Relaxed crystal structures

AgNbF6 (P42/mcm), relaxed in r2SCAN:
{"group": "P4_2/mcm", "cell": {"a": 5, "c": 9.357}, "sites": [["Ag", "2b", 0, 0, 0.25], ["Nb", "2c", 0.5, 0.5, 0], ["F", "4i", 0.2301, 0.2301, 0], ["F", "8o", 0.3076, 0.3076, 0.3574]]}

LuBiF6 (P-6), relaxed in r2SCAN:
{"group": "P-6", "cell": {"a": 5.947, "c": 3.619}, "sites": [["Lu", "1c", "1/3", "2/3", 0], ["Bi", "1f", "2/3", "1/3", 0.5], ["F", "3j", 0.399, 0.3292, 0], ["F", "3k", 0.5899, 0.6886, 0.5]]}

TlLuF6 (P-6), relaxed in r2SCAN:
{"group": "P-6", "cell": {"a": 5.815, "c": 3.51}, "sites": [["Lu", "1c", "1/3", "2/3", 0], ["Tl", "1f", "2/3", "1/3", 0.5], ["F", "3j", 0.3973, 0.3173, 0], ["F", "3k", 0.5949, 0.6841, 0.5]]}

TlLuF6 (P-6m2), relaxed in r2SCAN:
{"group": "P-6m2", "cell": {"a": 3.924, "c": 6.777}, "sites": [["Lu", "1c", "1/3", "2/3", 0], ["Tl", "1f", "2/3", "1/3", 0.5], ["F", "1a", 0, 0, 0], ["F", "1b", 0, 0, 0.5], ["F", "2h", "1/3", "2/3", 0.3205], ["F", "2i", "2/3", "1/3", 0.1735]]}

HgHfF6 (P-6), relaxed in r2SCAN:
{"group": "P-6", "cell": {"a": 5.92, "c": 3.424}, "sites": [["Hf", "1c", "1/3", "2/3", 0], ["Hg", "1f", "2/3", "1/3", 0.5], ["F", "3j", 0.3975, 0.3528, 0], ["F", "3k", 0.5857, 0.7047, 0.5]]}

PbHgF6 (P-6), relaxed in r2SCAN:
{"group": "P-6", "cell": {"a": 5.917, "c": 3.548}, "sites": [["Pb", "1c", "1/3", "2/3", 0], ["Hg", "1f", "2/3", "1/3", 0.5], ["F", "3j", 0.3954, 0.3396, 0], ["F", "3k", 0.5971, 0.7063, 0.5]]}

TlLuF6 (P21/m), relaxed in r2SCAN:
{"group": "P2_1/m", "cell": {"a": 6.005, "b": 6.846, "c": 4.702, "beta": 89.87}, "sites": [["Lu", "2e", 0.367, 0.25, 0.0367], ["Tl", "2e", 0.8665, 0.25, 0.4563], ["F", "2e", 0.5286, 0.25, 0.6193], ["F", "2e", 0.0385, 0.25, 0.8641], ["F", "4f", 0.1651, 0.067, 0.3414], ["F", "4f", 0.6602, 0.4368, 0.1469]]}
